Relaxed surfaces of LaRh2Ge2 (I4/mmm)

Miller indices refer to the conventional cell with roughly a = 4.2 Å, c = 10.6 Å. A slab's termination, or an adsorbate's site, needn't be the most stable one. Unless it was free, the lattice is the bulk crystal's, which may come from another functional.

A (001) slab with O added as an adsorbate (Ge8La4ORh8), relaxed in RPBE with the first 13 atoms held:
21
Lattice="5.9953 0 0 0 5.9953 0 0 0 26.4294" pbc="T T F"
La 0 0 7.076
Ge 2.998 0 7.914
Ge 0 2.998 7.914
Rh 1.527 1.527 9.279
Rh 4.468 1.527 9.279
Rh 1.527 4.468 9.279
Rh 4.468 4.468 9.279
Ge 0 0 10.52
Ge 2.998 2.998 10.689
La 2.998 0 11.965
La 0 2.998 11.965
Ge 0 0 13.241
Ge 2.998 2.998 13.409
Rh 1.472 1.472 14.634
Rh 4.523 1.472 14.634
Rh 1.457 4.494 14.607
Rh 4.538 4.494 14.607
Ge 2.998 0.008 15.891
Ge 0 2.967 16.006
La 2.998 3.276 17.206
O 2.998 5.374 17.673

A (001) slab with O added as an adsorbate (Ge8La4ORh8), relaxed in RPBE with the first 13 atoms held:
21
Lattice="5.9953 0 0 0 5.9953 0 0 0 26.4294" pbc="T T F"
La 0 0 7.076
Ge 2.998 0 7.914
Ge 0 2.998 7.914
Rh 1.527 1.527 9.279
Rh 4.468 1.527 9.279
Rh 1.527 4.468 9.279
Rh 4.468 4.468 9.279
Ge 0 0 10.52
Ge 2.998 2.998 10.689
La 2.998 0 11.965
La 0 2.998 11.965
Ge 0 0 13.241
Ge 2.998 2.998 13.409
Rh 1.506 1.447 14.627
Rh 4.489 1.447 14.627
Rh 1.506 4.549 14.627
Rh 4.489 4.549 14.627
Ge 0 2.998 15.863
Ge 2.998 0 16.068
La 2.998 2.998 17.09
O 0 2.998 17.641

A (001) slab with OH added as an adsorbate (Ge8HLa4ORh8), relaxed in RPBE with the first 13 atoms held:
22
Lattice="5.9953 0 0 0 5.9953 0 0 0 26.4294" pbc="T T F"
La 0 0 7.076
Ge 2.998 0 7.914
Ge 0 2.998 7.914
Rh 1.527 1.527 9.279
Rh 4.468 1.527 9.279
Rh 1.527 4.468 9.279
Rh 4.468 4.468 9.279
Ge 0 0 10.52
Ge 2.998 2.998 10.689
La 2.998 0 11.965
La 0 2.998 11.965
Ge 0 0 13.241
Ge 2.998 2.998 13.409
Rh 1.469 1.469 14.615
Rh 4.526 1.469 14.616
Rh 1.469 4.526 14.617
Rh 4.526 4.526 14.618
Ge 2.997 0.001 15.932
Ge 0.001 2.997 15.932
La 3.002 3.001 17.228
O 3.017 3.012 19.36
H 3.031 3.02 20.327
